Relaxed structures: P4mm PbTiO3(210) on Fd-3m ZnGa2O4(100)

2 cells of PbTiO3(210) on 2 of ZnGa2O4(100), with [1-20] along [001]; the film is strained by +0.7% and −4.5% in the plane and +1.7% along its normal. The learned potential PET-MAD placed the film on the substrate, for up to three pairs of terminations. DFT then relaxed up to 6 Å on each side of the interface, with the rest of the substrate held and the rest of the film rigid, and the same atoms of each slab alone.

The strained slab of P4mm PbTiO3(210) alone (66 O, 22 Pb and 22 Ti atoms), relaxed in r2SCAN+rVV10:
110
Lattice="5.8848 5.8848 0 -5.8848 5.8848 0 0 0 33.6" pbc="T T F"
Pb -0.992 1.454 7.206
O 2.806 7.858 7.284
O 0.296 10.471 7.463
Pb 1.7 3.382 7.791
Pb -1.207 6.808 7.814
O -0.599 3.407 8.463
O 3.891 5.744 8.509
O -3.649 6.757 8.524
Ti 2.097 6.976 8.698
O 0.53 7.931 8.748
Ti -0.89 10.19 8.718
Pb -3.751 4.442 8.823
O 1.226 5.304 8.919
O -2.052 8.705 8.889
O -1.352 5.889 9.873
Ti -0.268 4.375 10.017
O 1.399 2.967 10.192
Ti -3.292 7.509 10.216
O 0.036 10.273 10.288
O 2.685 7.367 10.384
O -1.25 3.354 11.188
O -4.054 6.126 11.152
Pb 0.059 7.867 11.21
Pb 2.898 5.016 11.264
O 0.639 5.063 11.913
O -2.322 7.98 11.9
O 4.985 6.507 12.037
Ti 3.298 8.222 12.011
Ti 0.361 11.161 12.036
O 2.002 9.42 12.126
Pb 0.532 2.716 12.839
Pb -2.363 5.611 12.846
O 2.426 6.731 12.949
O -0.584 9.728 12.908
O -1.766 2.655 13.762
O 2.623 4.125 13.757
O -4.709 5.597 13.762
Ti 0.989 5.848 13.775
O -0.32 7.067 13.757
Ti -1.953 8.791 13.775
O 0.034 4.393 14.63
O -2.909 7.335 14.63
Pb 4.149 6.238 14.654
Pb 1.207 9.181 14.654
O 0.269 1.771 15.528
Ti -1.365 3.494 15.547
O -2.674 4.713 15.528
O 1.765 6.186 15.533
Ti -4.307 6.437 15.547
O -1.178 9.128 15.533
Pb 1.795 3.885 16.425
Pb -1.147 6.827 16.425
O 3.564 7.924 16.401
O 0.622 10.866 16.401
O -0.589 3.832 17.304
O 3.8 5.302 17.3
O -3.532 6.774 17.304
Ti 2.166 7.025 17.318
O 0.857 8.244 17.3
Ti -0.777 9.968 17.318
Pb -0.559 1.531 18.196
Pb -3.501 4.473 18.196
O 1.211 5.57 18.173
O -1.732 8.512 18.173
O 1.446 2.948 19.071
Ti -0.188 4.671 19.089
O -1.497 5.89 19.071
O 2.942 7.362 19.075
Ti -3.13 7.614 19.089
O -0.001 10.305 19.075
O -1.143 3.216 19.944
O -4.086 6.159 19.944
Pb 2.972 5.061 19.968
Pb 0.03 8.004 19.968
O 0.588 5.008 20.846
O 4.977 6.479 20.842
O -2.355 7.951 20.846
O 2.034 9.421 20.842
Ti 3.343 8.202 20.86
Ti 0.4 11.145 20.86
O 2.418 6.729 21.741
O -0.525 9.671 21.741
Pb 0.601 2.697 21.773
Pb -2.341 5.639 21.773
O -1.773 2.648 22.601
O 2.673 4.154 22.642
O -4.716 5.59 22.601
Ti 0.955 5.818 22.594
O -0.269 7.096 22.642
Ti -1.987 8.761 22.594
O 0.056 4.393 23.396
Pb 4.245 6.305 23.387
O -2.887 7.336 23.396
Pb 1.302 9.247 23.387
O 0.34 1.899 24.334
O -2.603 4.841 24.334
Ti -1.305 3.572 24.533
O 1.722 6.204 24.469
Ti -4.247 6.514 24.533
O -1.22 9.146 24.469
O 3.547 8.027 25.311
O 0.604 10.97 25.311
Pb 1.712 3.646 25.367
Pb -1.23 6.588 25.367
O -0.467 4.202 25.977
Ti 2.253 7.045 25.955
O -3.41 7.144 25.977
Ti -0.69 9.987 25.955
O 3.837 5.182 26.396
O 0.894 8.124 26.396

The interface (36 Ga, 138 O, 22 Pb, 22 Ti and 18 Zn atoms), relaxed in r2SCAN+rVV10:
236
Lattice="5.8848 5.8848 0 -5.8848 5.8848 0 0 0 53.76" pbc="T T F"
O 1.332 3.342 7.307
O 1.332 9.227 7.307
O -1.476 5.254 7.695
O 4.409 5.254 7.695
Ga -0.07 4.226 7.779
Ga -0.07 10.111 7.779
Zn 2.412 2.984 8.775
Zn 2.412 8.868 8.775
Ga -1.542 5.882 9.496
Ga 4.343 5.882 9.496
O -0.055 1.241 9.625
O -0.055 7.126 9.625
O 0.041 4.487 9.711
O -3.038 7.221 9.713
O 2.846 7.221 9.713
O 0.041 10.371 9.711
O -3.064 4.586 9.851
O 2.821 4.586 9.851
Ga -4.55 5.909 9.941
Ga 1.335 5.909 9.941
Zn -0.014 2.815 10.777
Zn -0.014 8.7 10.777
O -1.639 5.894 11.656
O 4.246 5.894 11.656
Ga -2.931 4.426 11.809
Ga 2.954 4.426 11.809
O -4.287 5.915 11.819
O 1.597 5.915 11.819
Ga -2.916 7.355 11.808
Ga 2.969 7.355 11.808
O -1.614 2.94 11.893
O 1.618 2.926 11.893
O -1.614 8.825 11.893
O 1.618 8.811 11.893
Zn -0.081 5.884 12.853
Zn 5.804 5.884 12.853
O -2.942 4.279 13.788
O 2.942 4.279 13.788
O -2.942 7.49 13.788
O 2.942 7.49 13.788
Ga -1.471 2.942 13.883
Ga 1.471 2.942 13.883
Ga -1.471 8.827 13.883
Ga 1.471 8.827 13.883
O 0 1.605 13.978
O 0 4.279 13.978
O 0 7.49 13.978
O 0 10.164 13.978
Zn -2.942 5.885 14.923
Zn 2.942 5.885 14.923
O -1.337 2.942 15.868
O 1.337 2.942 15.868
O -1.337 8.827 15.868
O 1.337 8.827 15.868
Ga 0 1.471 15.963
Ga 0 4.414 15.963
Ga 0 7.356 15.963
Ga 0 10.298 15.963
O -4.548 5.885 16.058
O -1.337 5.885 16.058
O 1.337 5.885 16.058
O 4.548 5.885 16.058
Zn -2.942 2.942 17.004
Zn 2.942 2.942 17.004
O 0 1.337 17.949
O 0 4.548 17.949
O 0 7.222 17.949
O 0 10.433 17.949
Ga -4.414 5.885 18.044
Ga -1.471 5.885 18.044
Ga 1.471 5.885 18.044
Ga 4.414 5.885 18.044
O -2.942 4.548 18.139
O 2.942 4.548 18.139
O -2.942 7.222 18.139
O 2.942 7.222 18.139
Zn 0 2.942 19.084
Zn 0 8.827 19.084
O -4.279 5.885 20.03
O -1.605 5.885 20.03
O 1.605 5.885 20.03
O 4.279 5.885 20.03
Ga -2.942 4.414 20.125
Ga 2.942 4.414 20.125
Ga -2.942 7.356 20.125
Ga 2.942 7.356 20.125
O -1.605 2.942 20.22
O 1.605 2.942 20.22
O -1.605 8.827 20.22
O 1.606 8.827 20.22
Zn -0.004 5.843 21.14
Zn 0.003 11.732 21.175
O -2.944 4.249 22.118
O 2.958 4.306 22.107
O -2.929 7.512 22.105
O 2.935 7.485 22.121
Ga -1.463 2.898 22.209
Ga 1.449 2.983 22.171
O -0.019 7.503 22.193
Ga 1.457 8.848 22.208
Ga -1.486 8.858 22.206
O 0.019 1.579 22.273
O -0.064 4.269 22.288
O -0.02 10.155 22.367
Zn -2.848 5.871 23.21
Zn 3.093 5.892 23.265
O 1.327 3.003 24.067
Ga -0.054 7.266 24.075
Ga 0.165 1.408 24.246
O -1.294 2.827 24.231
O 1.24 8.713 24.212
Ga -0.138 4.374 24.342
O -4.441 5.809 24.333
O 1.321 5.859 24.283
O -1.349 8.76 24.268
O -1.282 5.901 24.396
Ga 0.009 10.297 24.429
O 4.654 5.949 24.482
Zn 2.914 8.467 25.258
Zn -3.03 8.638 25.308
Ga 1.765 5.504 26.064
O 1.405 1.686 26.219
O -3.009 4.128 26.339
O 0.321 4.376 26.343
Ga -3.934 5.708 26.328
O 3.171 4.357 26.374
O 0.154 10.756 26.379
O 2.681 6.968 26.568
Ti 4.439 5.683 26.923
O -0.964 1.656 27.42
Ti 0.374 2.813 27.55
O -2.764 6.199 27.833
Pb -2.906 3.163 28.402
Pb -0.575 6.2 28.455
O 4.55 5.095 28.596
O 1.52 2.242 28.825
O -0.45 3.917 29.029
O -4.728 5.268 29.533
Ti -3.52 6.557 29.512
O -1.589 8.338 29.472
O 2.735 6.773 29.673
Ti -0.432 9.668 29.677
O -1.952 5.747 30.328
O 0.976 8.643 30.328
Pb -0.965 1.024 30.371
Pb 2.174 3.901 30.36
O 0.559 5.878 31.167
Ti 1.832 7.168 31.169
O -2.266 3.085 31.274
Ti -1.038 4.363 31.273
O -3.716 7.45 31.316
O -0.905 10.383 31.28
O 0.391 3.357 32.021
Pb -1.47 7.48 32.117
Pb -4.331 4.452 32.187
O 3.297 6.331 32.212
O 0.034 0.668 33.023
Ti 1.253 1.977 33.041
O 2.976 3.611 33.023
Ti 4.195 4.919 33.041
O -1.438 5.106 33.027
O 1.504 8.049 33.027
Pb -2.08 2.195 33.919
Pb 0.863 5.137 33.919
O -3.177 6.906 33.895
O -0.234 9.849 33.895
O 0.916 2.752 34.798
O -3.497 4.199 34.794
Ti -2.278 5.508 34.812
O 3.858 5.695 34.798
O -0.555 7.141 34.794
Ti 0.665 8.45 34.812
O -0.823 4.552 35.667
Pb -5.61 5.725 35.69
O 2.12 7.495 35.667
Pb -2.668 8.668 35.69
O -1.143 1.845 36.565
Ti 0.076 3.154 36.583
O 1.799 4.788 36.565
Ti 3.018 6.096 36.583
O -2.615 6.283 36.569
O 0.327 9.226 36.569
O 1.531 2.198 37.438
O 4.474 5.141 37.438
Pb -3.256 3.371 37.462
Pb -0.314 6.314 37.462
O -0.261 3.929 38.34
O -4.674 5.376 38.336
O 2.681 6.872 38.34
O -1.731 8.318 38.336
Ti -3.455 6.685 38.354
Ti -0.512 9.627 38.354
Pb -0.902 1.018 39.233
Pb 2.04 3.96 39.233
O -2 5.729 39.209
O 0.943 8.672 39.209
O -2.32 3.022 40.107
Ti -1.101 4.331 40.125
O 0.623 5.965 40.107
Ti 1.841 7.273 40.125
O -3.792 7.46 40.112
O -0.85 10.403 40.112
O 0.354 3.375 40.98
Pb -4.433 4.548 41.004
O 3.297 6.318 40.98
Pb -1.491 7.491 41.004
O -0.002 0.701 41.826
O 2.941 3.643 41.826
Ti 1.263 1.931 41.872
Ti 4.206 4.873 41.872
O -1.419 5.073 41.917
O 1.524 8.015 41.917
Pb -2.057 2.228 42.601
Pb 0.885 5.17 42.601
O -3.191 6.883 42.656
O -0.249 9.825 42.656
O 0.868 2.78 43.599
O 3.81 5.723 43.599
O -3.528 4.186 43.814
Ti -2.374 5.646 43.767
O -0.586 7.128 43.814
Ti 0.569 8.589 43.767
O -1.047 4.641 44.935
O 1.896 7.584 44.935
Ti 0.058 3.116 45.202
Ti 3.001 6.059 45.202
O -1.43 2.021 45.306
O 1.513 4.963 45.306
Pb -5.749 5.751 45.267
O -2.821 6.414 45.341
Pb -2.807 8.694 45.267
O 0.121 9.357 45.341
Pb -3.119 3.513 46.011
Pb -0.177 6.455 46.011
O 1.154 2.495 46.431
O 4.096 5.438 46.431

The strained slab of P4mm PbTiO3(210) alone (66 O, 22 Pb and 22 Ti atoms), relaxed in r2SCAN+rVV10:
110
Lattice="5.8848 5.8848 0 -5.8848 5.8848 0 0 0 33.6" pbc="T T F"
Pb -2.495 4.088 6.836
O -0.283 4.238 7.052
O 2.011 5.963 7.444
O -1.588 2.047 7.95
O -2.475 5.815 8.136
Ti -0.012 2.943 8.282
Ti 3.43 6.256 8.337
O 4.654 4.894 8.602
O 1.514 2.058 8.742
Pb -0.145 6.206 8.706
Ti -3.425 6.459 9.621
O -0.198 3.963 9.787
O -4.704 5.293 9.841
O -1.615 8.322 9.818
Ti -0.454 9.673 9.911
O 2.824 6.602 10.017
O 0.983 8.606 10.599
Pb 2.18 3.762 10.706
O -2.027 5.722 10.764
Pb -0.775 1.078 10.985
O -3.813 7.466 11.542
O -0.901 10.434 11.536
O -2.258 3.03 11.634
Ti -1.077 4.365 11.601
O 0.621 5.964 11.591
Ti 1.846 7.252 11.552
O 0.383 3.375 12.443
Pb -4.285 4.478 12.393
Pb -1.47 7.452 12.359
O 3.353 6.369 12.538
O 0.054 0.674 13.341
O 2.997 3.617 13.341
O -1.418 5.112 13.345
O 1.525 8.055 13.345
Ti 1.273 1.983 13.359
Ti 4.216 4.925 13.359
Pb -2.059 2.201 14.237
Pb 0.883 5.143 14.237
O -3.156 6.912 14.213
O -0.214 9.855 14.213
O 0.936 2.759 15.116
O -3.477 4.205 15.112
Ti -2.258 5.514 15.13
O 3.879 5.701 15.116
O -0.534 7.148 15.112
Ti 0.685 8.456 15.13
O -0.802 4.558 15.985
Pb -5.59 5.731 16.008
O 2.14 7.501 15.985
Pb -2.648 8.674 16.008
O -1.123 1.851 16.883
Ti 0.096 3.16 16.901
O 1.82 4.794 16.883
Ti 3.039 6.102 16.901
O -2.595 6.29 16.887
O 0.348 9.232 16.887
O 1.552 2.204 17.756
Pb -3.236 3.378 17.779
O 4.494 5.147 17.756
Pb -0.294 6.32 17.779
O -0.241 3.936 18.658
O -4.654 5.382 18.654
Ti -3.434 6.691 18.672
O 2.702 6.878 18.658
O -1.711 8.325 18.654
Ti -0.492 9.633 18.672
O -1.979 5.735 19.527
O 0.963 8.678 19.527
Pb -0.882 1.024 19.551
Pb 2.06 3.966 19.551
O -2.3 3.028 20.425
Ti -1.081 4.337 20.443
O 0.643 5.971 20.425
Ti 1.862 7.279 20.443
O -3.772 7.466 20.43
O -0.829 10.409 20.43
O 0.375 3.381 21.298
Pb -4.413 4.554 21.322
O 3.317 6.324 21.298
Pb -1.471 7.497 21.322
O 0.019 0.707 22.144
O 2.961 3.649 22.144
Ti 1.284 1.937 22.19
Ti 4.226 4.879 22.19
O -1.398 5.079 22.235
O 1.544 8.021 22.235
Pb -2.037 2.234 22.919
Pb 0.906 5.176 22.919
O -3.171 6.889 22.974
O -0.228 9.831 22.974
O 0.888 2.786 23.917
O 3.831 5.729 23.917
O -3.508 4.192 24.132
Ti -2.353 5.652 24.085
O -0.565 7.134 24.132
Ti 0.589 8.595 24.085
O -1.026 4.648 25.253
O 1.916 7.59 25.253
Ti 0.079 3.122 25.52
Ti 3.021 6.065 25.52
O -1.409 2.027 25.623
O 1.533 4.969 25.623
Pb -5.729 5.758 25.584
Pb -2.787 8.7 25.584
O -2.801 6.42 25.659
O 0.142 9.363 25.659
Pb -3.099 3.519 26.329
Pb -0.156 6.461 26.329
O 1.174 2.502 26.749
O 4.116 5.444 26.749

The interface (36 Ga, 138 O, 22 Pb, 22 Ti and 18 Zn atoms), relaxed in r2SCAN+rVV10:
236
Lattice="5.8848 5.8848 0 -5.8848 5.8848 0 0 0 51.84" pbc="T T F"
O 1.43 2.676 6.505
O -1.661 3.878 6.524
O 1.43 8.561 6.505
O -1.661 9.763 6.524
Ga -0.043 3.439 6.867
Ga -0.043 9.323 6.867
Zn -2.963 2.997 7.56
Zn 2.922 2.997 7.56
O 0.058 4.543 8.614
O 0.058 10.428 8.614
O -0.057 1.24 8.662
O -0.057 7.125 8.662
Ga -1.454 5.833 8.811
Ga 4.431 5.833 8.811
O -2.935 7.192 8.786
O 2.95 7.193 8.786
O -2.989 4.616 8.868
O 2.896 4.616 8.868
Ga -4.465 5.943 8.865
Ga 1.42 5.943 8.865
Zn 0.006 2.873 9.791
Zn 0.006 8.758 9.791
Ga -2.958 4.418 10.841
Ga 2.927 4.418 10.841
O -4.28 5.912 10.798
O -1.612 5.873 10.77
O 1.605 5.912 10.798
O 4.273 5.873 10.77
Ga -2.921 7.365 10.823
Ga 2.963 7.365 10.823
O -1.606 2.945 10.917
O 1.61 2.937 10.92
O -1.606 8.83 10.917
O 1.61 8.822 10.92
Zn -0.013 5.886 11.906
Zn 5.872 5.886 11.906
O -2.942 4.279 12.818
O 2.942 4.279 12.818
O -2.942 7.49 12.818
O 2.942 7.49 12.818
Ga -1.471 2.942 12.913
Ga 1.471 2.942 12.913
Ga -1.471 8.827 12.913
Ga 1.471 8.827 12.913
O 0 1.605 13.008
O 0 4.279 13.008
O 0 7.49 13.008
O 0 10.164 13.008
Zn -2.942 5.885 13.953
Zn 2.942 5.885 13.953
O -1.337 2.942 14.899
O 1.337 2.942 14.899
O -1.337 8.827 14.899
O 1.337 8.827 14.899
Ga 0 1.471 14.994
Ga 0 4.414 14.994
Ga 0 7.356 14.994
Ga 0 10.298 14.994
O -4.548 5.885 15.089
O -1.337 5.885 15.089
O 1.337 5.885 15.089
O 4.548 5.885 15.089
Zn -2.942 2.942 16.034
Zn 2.942 2.942 16.034
O 0 1.337 16.979
O 0 4.548 16.979
O 0 7.222 16.979
O 0 10.433 16.979
Ga -4.414 5.885 17.074
Ga -1.471 5.885 17.074
Ga 1.471 5.885 17.074
Ga 4.414 5.885 17.074
O -2.942 4.548 17.169
O 2.942 4.548 17.169
O -2.942 7.222 17.169
O 2.942 7.222 17.169
Zn 0 2.942 18.114
Zn 0 8.827 18.114
O -4.279 5.885 19.06
O -1.605 5.885 19.06
O 1.605 5.885 19.06
O 4.279 5.885 19.06
O -1.605 2.942 19.25
O 1.605 2.942 19.25
Ga -2.942 4.414 19.155
Ga 2.942 4.414 19.155
Ga -2.942 7.356 19.155
Ga 2.942 7.356 19.155
O -1.605 8.827 19.25
O 1.606 8.827 19.25
Zn 0.007 5.839 20.192
Zn -0.002 11.677 20.181
O -2.916 4.25 21.133
O -2.904 7.503 21.113
O 0.01 1.589 21.183
Ga -1.437 2.944 21.214
Ga 1.485 2.942 21.227
O 2.931 4.293 21.16
O 2.924 7.508 21.169
Ga -1.492 8.864 21.246
O -0.049 7.482 21.282
Ga 1.436 8.854 21.25
O 0.031 4.273 21.389
O -0.04 10.115 21.355
Zn -2.736 5.885 22.162
Zn 2.984 5.893 22.312
Ga 0.075 1.296 23.07
O 1.367 2.734 23.16
O -1.232 2.84 23.206
O -4.435 5.764 23.162
Ga -0.146 7.277 23.171
O 4.642 5.883 23.339
O 1.224 8.783 23.253
O 1.298 6.019 23.438
O -1.418 8.749 23.391
Ga 0.065 4.329 23.467
O -1.281 5.791 23.5
Ga -0.169 10.228 23.556
Zn 2.958 8.432 24.039
Zn 2.568 2.805 24.812
Ga -3.791 5.368 24.852
O 1.046 4.201 25.194
Ga 1.526 5.979 25.384
O 0.374 10.681 25.376
O -2.654 4.089 25.461
O 2.829 7.206 25.503
O -4.006 6.959 25.705
O -0.776 1.898 26.501
O -2.603 9.081 26.645
Ti 0.208 0.392 26.719
O 0.283 6.349 26.704
Ti -2.444 2.795 26.786
Pb 0.843 3.519 27.547
Pb -1.941 6.481 27.473
O 4.992 5.196 27.68
O 1.965 8.25 27.73
O -1.881 3.864 28.228
Ti -1.903 9.593 28.232
O -4.848 6.788 28.325
O 2.357 5.451 28.394
Ti 1.089 6.71 28.433
O -0.662 8.299 28.514
O 2.61 2.837 29.328
O -0.321 5.731 29.29
Pb 1.342 9.826 29.383
Pb 4.359 6.78 29.458
O -2.897 5.997 30.121
Ti -4.148 7.264 30.133
O -0.011 3.041 30.186
Ti -1.24 4.318 30.161
O 4.398 4.568 30.235
O 1.437 7.491 30.23
O 0.29 0.448 31.034
O -2.701 3.396 30.997
Pb -0.883 7.495 31.047
Pb 2.096 4.499 31.055
O 2.057 2.174 31.938
O -0.885 5.116 31.938
O 3.527 6.563 31.933
O 0.585 9.505 31.933
Ti 2.308 7.871 31.951
Ti -0.634 10.814 31.951
Pb -0.244 2.204 32.83
O 3.795 3.974 32.806
Pb -3.186 5.146 32.83
O 0.853 6.916 32.806
O 1.173 4.209 33.705
Ti -0.046 5.517 33.722
O 5.588 5.705 33.709
O -1.769 7.151 33.705
Ti -2.988 8.46 33.722
O 2.645 8.647 33.709
O 1.442 1.62 34.577
O -1.501 4.562 34.577
Pb 3.287 5.735 34.601
Pb 0.344 8.677 34.601
O -1.181 1.855 35.476
Ti -2.4 3.163 35.494
O 3.234 3.351 35.48
O -4.123 4.797 35.476
Ti -5.342 6.106 35.494
O 0.292 6.293 35.48
O 4.972 5.151 36.349
O 2.03 8.093 36.349
Pb 0.933 3.381 36.372
Pb -2.01 6.324 36.372
O 2.35 5.386 37.247
O -0.592 8.328 37.247
O 0.88 0.997 37.251
O -2.062 3.939 37.251
Ti 1.131 6.694 37.265
Ti -1.811 9.637 37.265
O 2.618 2.797 38.12
O -0.324 5.739 38.12
Pb 4.464 6.912 38.143
Pb 1.521 9.854 38.143
O -0.004 3.032 39.018
Ti -1.223 4.34 39.036
O 4.411 4.528 39.022
O -2.946 5.974 39.018
Ti -4.165 7.283 39.036
O 1.468 7.47 39.022
O 0.264 0.443 39.891
O -2.678 3.385 39.891
Pb 2.11 4.558 39.915
Pb -0.833 7.5 39.915
O 3.563 6.595 40.736
O 0.62 9.537 40.736
O 2.038 2.14 40.828
O -0.905 5.082 40.828
Ti 2.298 7.825 40.783
Ti -0.645 10.768 40.783
Pb -0.267 2.238 41.512
Pb -3.209 5.18 41.512
O 3.81 3.95 41.567
O 0.868 6.893 41.567
O 5.636 5.732 42.51
O 2.693 8.675 42.51
O 1.204 4.195 42.725
Ti 0.05 5.656 42.678
O -1.738 7.138 42.725
Ti -2.892 8.598 42.678
O 1.665 1.709 43.846
O -1.277 4.651 43.846
Ti -2.382 3.126 44.113
Ti -5.324 6.068 44.113
O -0.894 2.03 44.216
O -3.836 4.973 44.216
Pb 3.426 5.761 44.177
Pb 0.483 8.703 44.177
O 3.44 3.481 44.252
O 0.497 6.424 44.252
Pb 0.795 3.522 44.922
Pb -2.147 6.465 44.922
O 5.35 5.447 45.342
O 2.408 8.39 45.342
